Relaxed structures from a DFT study of N on O's site next to a vacancy of In in InGaZnO4 (P2/m); Ga and Zn ordered in rows, on the In site with 6 O at 2.15 to 2.21 Å and the O site with 1 Ga at 1.94 Å and 3 In at 2.21 to 2.23 Å

They can include metastable forms, forms that only their symmetry keeps from distorting, and reference structures, such as a clean host or a free molecule. Many lattices were held, and may come from another functional. Learned potentials proposed many of the starting structures, and made any amorphous part.

A supercell with the defect (24 Ga, 23 In, 1 N, 95 O and 24 Zn atoms, charge +2), relaxed in r2SCAN:
167
Lattice="-6.6269 -7.6318 8.5523 -6.6422 7.5823 -8.6074 -3.3892 -9.5682 -8.6349" pbc="T T T"
O -9.994 -1.953 -14.938
O -13.377 -5.814 -12.783
O -6.698 -5.756 -12.802
O -8.339 -2.878 -12.837
O -9.974 -5.597 -12.718
O -8.311 2.852 -12.743
In -8.348 0.899 -11.835
In -11.69 -4.809 -11.712
In -8.321 -4.745 -11.678
In -10.02 -1.962 -11.732
O -11.622 -6.9 -10.865
O -6.674 -3.812 -10.699
O -8.359 -0.972 -10.735
O -8.331 -6.695 -10.607
O -10.014 -3.843 -10.574
Ga -6.635 1.881 -8.877
Zn -11.638 -6.78 -8.788
Zn -8.385 -1.002 -8.801
Ga -13.36 -9.616 -8.652
Ga -8.365 -6.735 -8.653
Zn -5.046 -6.683 -8.679
Zn -13.313 -3.891 -8.664
Zn -6.7 -3.873 -8.748
Ga -6.686 -9.565 -8.604
Ga -10.009 -3.879 -8.63
Ga -11.656 -1.014 -8.593
Ga -5.047 -0.944 -8.62
Ga -8.325 4.674 -8.569
Zn -10.05 -9.653 -8.501
O -9.954 -7.722 -8.47
O -8.378 -4.851 -8.468
O -13.365 -7.68 -8.435
O -6.745 -7.682 -8.408
O -11.604 -4.863 -8.395
O -10.034 -1.983 -8.433
O -6.662 -1.898 -8.342
O -8.195 0.998 -8.312
O -5.034 -4.749 -8.235
O -6.724 3.623 -8.244
O -6.849 -9.643 -6.568
O -10.016 -3.908 -6.555
O -13.359 -9.628 -6.526
O -15.036 -6.763 -6.493
O -8.41 -6.742 -6.519
O -11.691 -1.027 -6.509
O -9.888 -9.591 -6.421
O -11.547 -6.728 -6.398
O -13.221 -3.85 -6.419
O -3.445 -3.818 -6.404
Ga -6.723 -1.91 -6.369
O -5.108 -1.009 -6.386
O -8.313 -0.937 -6.365
Ga -8.295 0.91 -6.406
O -8.359 4.679 -6.408
O -5.009 -6.653 -6.325
O -4.949 4.748 -6.305
Ga -14.992 -10.552 -6.231
Zn -13.295 -7.679 -6.19
Ga -3.391 -7.649 -6.18
Ga -11.607 -4.835 -6.206
O -6.663 -3.748 -6.246
O -9.857 1.852 -6.191
Zn -11.687 -10.567 -6.099
Zn -5.057 -10.519 -6.101
Ga -9.963 -7.685 -6.136
Zn -6.704 -7.664 -6.09
Ga -5.049 -4.765 -6.11
Zn -6.653 3.755 -6.057
Zn -8.344 -4.811 -6.047
Zn -10.016 -1.981 -6.032
Zn -3.388 -1.899 -5.959
Ga -8.339 -10.536 -5.924
Zn -5.021 0.878 -5.899
O -6.846 1.727 -5.626
O -11.617 -4.823 -4.281
O -13.276 -1.955 -4.254
O -13.271 -7.665 -4.211
O -9.958 -7.726 -4.228
O -3.391 -7.646 -4.241
O -5.065 -4.776 -4.17
O -9.951 -13.357 -4.131
O -11.59 -10.485 -4.133
O -8.348 -10.517 -4.087
O -5.068 -10.471 -4.113
O -6.684 -7.686 -4.105
O -8.275 -4.832 -4.082
O -10.09 -2.056 -4.143
O -6.776 -1.659 -4.116
O -11.569 0.944 -4.081
O -3.327 -1.878 -3.974
O -4.928 0.802 -3.851
N -7.52 -0.726 -3.655
In -6.513 2.039 -3.257
In -11.643 -12.421 -3.157
In -13.306 -9.55 -3.186
In -11.619 -6.708 -3.233
In -13.262 -3.839 -3.203
In -8.335 -6.725 -3.054
In -5.025 -6.714 -3.109
In -9.941 -3.81 -3.05
In -3.33 -3.846 -3.098
In -8.368 -12.429 -3.003
In -10.016 -9.56 -2.984
In -6.668 -9.546 -2.974
In -11.51 -1.02 -3.047
In -3.242 1.926 -3.045
In -6.707 -3.942 -2.913
In -10.062 1.858 -2.903
In -4.784 -0.978 -2.638
O -7.051 -0.247 -2.571
O -11.648 -14.305 -2.104
O -13.303 -5.775 -2.144
O -10.045 -5.804 -2.086
O -3.337 -5.772 -2.118
O -6.688 -11.507 -2.038
O -11.688 -8.553 -1.986
O -8.364 -8.615 -2.017
O -11.699 -2.976 -2.021
O -5.029 -2.99 -2.048
O -8.409 -14.296 -1.903
O -10.034 -11.47 -1.929
O -4.99 -8.585 -1.94
O -6.649 -5.851 -1.885
O -8.304 -3.121 -1.858
O -1.653 -2.915 -1.894
O -10.09 0.05 -1.875
O -3.071 0.084 -1.891
O -4.958 -0.885 -0.315
Zn -3.363 -5.718 -0.182
Zn -10.003 -5.756 -0.12
Zn -11.626 -2.926 -0.066
Ga -8.381 -14.322 0.031
Ga -10.051 -11.452 0.015
Zn -8.355 -8.595 -0.033
Ga -8.315 -2.939 -0.002
Zn -4.979 -2.89 -0.027
Ga -6.655 -5.772 0.059
O -8.428 -12.42 0.21
O -10.096 -9.558 0.165
O -5 -6.703 0.23
O -8.331 -1.033 0.183
O -9.993 -15.273 0.288
O -6.636 -9.518 0.268
O -11.779 -6.697 0.273
O -8.309 -6.65 0.35
O -6.661 -3.883 0.263
O -11.585 -0.992 0.335
O -1.708 -1.025 0.273
O -9.935 -3.861 0.368
O -3.29 -3.848 0.36
O -8.292 -8.592 2.245
O -6.677 -5.785 2.157
O -8.335 -2.922 2.161
O -4.897 -2.765 2.208
O -9.98 -5.762 2.341
Zn -8.334 -12.379 2.44
Ga -6.644 -9.54 2.427
Ga -8.312 -6.691 2.447
Ga -9.956 -3.852 2.437
Zn -6.623 -3.834 2.525
Ga -3.305 -3.827 2.518
Zn -4.971 -6.701 2.564
O -8.259 -6.679 4.375
In -8.207 -8.604 5.492
In -6.621 -5.733 5.516
O -6.599 -7.655 6.519
Zn -6.628 -7.645 8.483
